Relaxed structures: P63/mmc LaSeF(10-10) on F-43m ZnS(110)

3 cells of LaSeF(10-10) on 5 of ZnS(110), with [1-21-3] along [1-11]; the film is strained by +1.7% and −3.0% in the plane and +0.6% along its normal. The learned potential PET-MAD placed the film on the substrate, for up to three pairs of terminations. DFT then relaxed up to 6 Å on each side of the interface, with the rest of the substrate held and the rest of the film rigid, and the same atoms of each slab alone.

The interface (30 F, 30 La, 50 S, 30 Se and 50 Zn atoms), relaxed in r2SCAN+rVV10:
190
Lattice="-7.595 5.3705 0 -3.7975 -10.7409 0 0 0 51.2" pbc="T T F"
S -7.597 -6.62 6.551
S -3.799 -6.62 6.551
S -7.597 -1.25 6.551
S -3.799 -1.25 6.551
S -7.597 4.121 6.551
Zn -5.699 -7.673 7.116
Zn -9.497 -2.303 7.116
Zn -5.699 -2.303 7.116
Zn -1.902 -2.303 7.116
Zn -5.699 3.068 7.116
Zn -7.593 -5.374 8.491
Zn -3.796 -5.375 8.491
Zn -7.593 -0.004 8.491
Zn -3.796 -0.004 8.491
Zn -7.593 5.366 8.491
S -5.695 -9.398 8.593
S -9.493 -4.027 8.593
S -5.695 -4.027 8.593
S -1.898 -4.027 8.593
S -5.695 1.343 8.593
S -7.594 -6.694 10.45
S -3.796 -6.694 10.45
S -7.594 -1.324 10.45
S -3.796 -1.323 10.45
S -7.594 4.047 10.45
Zn -5.695 -8.045 10.499
Zn -9.493 -2.675 10.499
Zn -5.695 -2.675 10.499
Zn -1.898 -2.675 10.499
Zn -5.695 2.696 10.499
Zn -7.595 -5.37 12.37
Zn -3.797 -5.37 12.37
S -9.494 -4.028 12.37
S -5.696 -4.028 12.37
S -1.899 -4.028 12.37
Zn -7.595 0 12.37
Zn -3.797 0 12.37
Zn 0 0 12.37
S -5.696 1.343 12.37
S -1.899 1.343 12.37
Zn -5.696 -8.056 14.268
S -7.595 -6.713 14.268
S -3.797 -6.713 14.268
Zn -9.494 -2.685 14.268
Zn -5.696 -2.685 14.268
Zn -1.899 -2.685 14.268
S -7.595 -1.343 14.268
S -3.797 -1.343 14.268
Zn -5.696 2.685 14.268
S -7.595 4.028 14.268
Zn -7.595 -5.37 16.167
Zn -3.797 -5.37 16.167
S -9.494 -4.028 16.167
S -5.696 -4.028 16.167
S -1.899 -4.028 16.167
Zn -7.595 0 16.167
Zn -3.797 0 16.167
Zn 0 0 16.167
S -5.696 1.343 16.167
S -1.899 1.343 16.167
Zn -5.696 -8.056 18.066
S -7.595 -6.713 18.066
S -3.797 -6.713 18.066
Zn -9.494 -2.685 18.066
Zn -5.696 -2.685 18.066
Zn -1.899 -2.685 18.066
S -7.595 -1.343 18.066
S -3.797 -1.343 18.066
Zn -5.696 2.685 18.066
S -7.595 4.028 18.066
Zn -3.794 -10.719 19.948
Zn -7.616 0.017 19.939
Zn -3.776 0.044 19.917
S -5.684 -9.366 19.993
Zn -7.596 -5.374 19.956
Zn -3.813 -5.372 19.951
S -9.483 -4.01 19.995
S -5.702 -4.008 19.965
S -1.922 -4.014 19.979
S -5.702 1.353 19.979
S -7.559 -6.722 21.849
S -3.807 -6.749 21.816
Zn -5.705 -2.578 21.809
S -3.784 -1.299 21.828
S -7.596 4.011 21.817
Zn -1.905 -2.666 21.892
S -7.653 -1.319 21.864
Zn -5.677 2.706 21.912
Zn -5.678 -8.123 22.025
Zn -9.542 -2.757 22.001
Zn -7.577 -5.054 23.421
Zn -7.542 0.38 23.36
Zn -3.783 0.364 23.378
Zn -3.864 -5.228 23.489
Zn -3.845 -10.65 23.6
S -5.68 -3.796 23.732
S -1.931 -3.974 23.84
S -9.548 -4.027 23.931
S -5.665 1.485 23.895
S -5.686 -9.369 23.973
F -4.315 -6.233 25.1
F -7.431 3.893 25.091
F -7.339 -5.989 25.217
La -9.256 -6.391 26.494
La -5.435 -4.847 26.525
La -1.478 -2.718 26.551
Se -4.33 -1.925 27.377
Se -2.486 -5.474 27.623
Se -8.204 -3.717 27.604
Se -6.393 1.631 27.583
Se -0.613 -0.057 27.69
Se -6.391 -7.397 27.771
La -7.293 -1.053 28.837
La -3.483 -8.171 28.874
F -9.201 -6.412 28.87
F -5.37 -4.61 28.901
F -1.577 -2.769 28.919
La -3.457 0.711 28.875
F -5.368 -0.192 30.014
F -5.362 -9.117 30.122
La -7.288 -5.518 30.089
La -3.47 -3.726 30.068
F -9.168 -1.935 30.067
La -7.266 3.445 30.11
Se -4.411 -6.414 31.308
Se -10.119 -4.609 31.31
Se -6.327 -2.818 31.295
Se -2.547 -1.039 31.319
Se -8.21 0.736 31.292
Se -4.437 2.515 31.302
La -5.375 -9.099 32.53
F -7.274 -5.519 32.53
F -3.477 -3.728 32.53
La -9.173 -1.938 32.53
La -5.375 -0.148 32.53
F -7.274 3.432 32.53
F -3.477 -8.204 33.752
La -9.173 -6.414 33.752
La -5.375 -4.623 33.752
La -1.578 -2.833 33.752
F -7.274 -1.043 33.752
F -3.477 0.747 33.752
Se -6.325 -7.309 34.973
Se -2.527 -5.519 34.973
Se -8.223 -3.728 34.973
Se -4.426 -1.938 34.973
Se -0.628 -0.148 34.973
Se -6.325 1.642 34.973
La -3.477 -8.204 36.194
F -9.173 -6.414 36.194
F -5.375 -4.623 36.194
F -1.578 -2.833 36.194
La -7.274 -1.043 36.194
La -3.477 0.747 36.194
F -5.375 -9.099 37.415
La -7.274 -5.519 37.415
La -3.477 -3.728 37.415
F -9.173 -1.938 37.415
F -5.375 -0.148 37.415
La -7.274 3.432 37.415
Se -4.427 -6.412 38.632
Se -10.12 -4.628 38.633
Se -6.322 -2.838 38.633
Se -2.525 -1.048 38.633
Se -8.225 0.748 38.632
Se -4.427 2.538 38.632
F -7.278 -5.518 39.837
F -3.481 -3.727 39.837
F -7.278 3.433 39.837
La -5.373 -9.097 39.866
La -9.171 -1.937 39.866
La -5.373 -0.147 39.866
F -3.475 -8.2 41.081
La -9.178 -6.416 41.077
La -5.38 -4.626 41.077
La -1.583 -2.836 41.077
F -7.272 -1.04 41.081
F -3.475 0.751 41.081
Se -6.3 -7.266 42.293
Se -2.503 -5.475 42.293
Se -8.243 -3.775 42.292
Se -4.446 -1.985 42.292
Se -0.648 -0.195 42.292
Se -6.3 1.685 42.293
La -3.483 -8.21 43.452
La -7.281 -1.049 43.452
La -3.483 0.741 43.452
F -5.383 -9.101 44.673
F -9.181 -1.941 44.673
F -5.383 -0.15 44.673

The strained slab of P63/mmc LaSeF(10-10) alone (30 F, 30 La and 30 Se atoms), relaxed in r2SCAN+rVV10:
90
Lattice="-7.595 5.3705 0 -3.7975 -10.7409 0 0 0 33.6" pbc="T T F"
F -7.287 -5.52 7.094
F -3.489 -3.73 7.094
F -7.287 3.431 7.094
La -9.186 -6.412 8.321
La -5.388 -4.622 8.321
La -1.591 -2.832 8.321
Se -6.351 -7.359 9.45
Se -2.553 -5.569 9.45
Se -8.217 -3.672 9.451
Se -4.42 -1.882 9.451
Se -0.622 -0.092 9.451
Se -6.351 1.592 9.45
La -3.486 -8.201 10.714
F -9.183 -6.41 10.68
F -5.385 -4.62 10.68
F -1.588 -2.83 10.68
La -7.283 -1.04 10.714
La -3.486 0.75 10.714
F -5.384 -9.098 11.931
La -7.284 -5.515 11.906
La -3.486 -3.725 11.906
F -9.182 -1.937 11.931
F -5.384 -0.147 11.931
La -7.284 3.435 11.906
Se -4.435 -6.412 13.128
Se -10.131 -4.618 13.127
Se -6.334 -2.828 13.127
Se -2.536 -1.038 13.127
Se -8.233 0.749 13.128
Se -4.435 2.539 13.128
La -5.385 -9.095 14.357
F -7.283 -5.515 14.357
F -3.486 -3.725 14.357
La -9.182 -1.935 14.357
La -5.385 -0.145 14.357
F -7.283 3.436 14.357
F -3.486 -8.2 15.578
La -9.182 -6.41 15.578
La -5.385 -4.62 15.578
La -1.587 -2.83 15.578
F -7.283 -1.04 15.578
F -3.486 0.75 15.578
Se -6.334 -7.305 16.799
Se -2.537 -5.515 16.799
Se -8.233 -3.725 16.799
Se -4.435 -1.935 16.799
Se -0.638 -0.145 16.799
Se -6.334 1.646 16.799
La -3.486 -8.2 18.02
F -9.182 -6.41 18.02
F -5.385 -4.62 18.02
F -1.587 -2.83 18.02
La -7.283 -1.04 18.02
La -3.486 0.75 18.02
F -5.385 -9.095 19.242
La -7.283 -5.515 19.242
La -3.486 -3.725 19.242
F -9.182 -1.935 19.242
F -5.385 -0.145 19.242
La -7.283 3.436 19.242
Se -4.436 -6.409 20.459
Se -10.129 -4.625 20.46
Se -6.331 -2.834 20.46
Se -2.534 -1.044 20.46
Se -8.234 0.752 20.459
Se -4.436 2.542 20.459
La -5.382 -9.094 21.693
F -7.287 -5.514 21.663
F -3.49 -3.724 21.663
La -9.18 -1.933 21.693
La -5.382 -0.143 21.693
F -7.287 3.437 21.663
F -3.484 -8.197 22.908
La -9.187 -6.412 22.903
La -5.389 -4.622 22.903
La -1.592 -2.832 22.903
F -7.282 -1.036 22.908
F -3.484 0.754 22.908
Se -6.309 -7.262 24.119
Se -2.512 -5.472 24.119
Se -8.253 -3.772 24.118
Se -4.455 -1.982 24.118
Se -0.658 -0.192 24.118
Se -6.309 1.689 24.119
La -3.493 -8.206 25.278
La -7.29 -1.045 25.278
La -3.493 0.745 25.278
F -5.393 -9.098 26.499
F -9.19 -1.937 26.499
F -5.393 -0.147 26.499
